Relaxed crystal structures

Sc2CO (P4/mmm), relaxed in r2SCAN:
{"group": "P4/mmm", "cell": {"a": 3.235, "c": 4.515}, "sites": [["Sc", "1a", 0, 0, 0], ["Sc", "1d", 0.5, 0.5, 0.5], ["C", "1c", 0.5, 0.5, 0], ["O", "1b", 0, 0, 0.5]]}

Sc2CO (P63/mmc), relaxed in r2SCAN:
{"group": "P6_3/mmc", "cell": {"a": 3.211, "c": 10.89}, "sites": [["Sc", "4f", "1/3", "2/3", 0.6162], ["C", "2a", 0, 0, 0], ["O", "2c", "1/3", "2/3", 0.25]]}
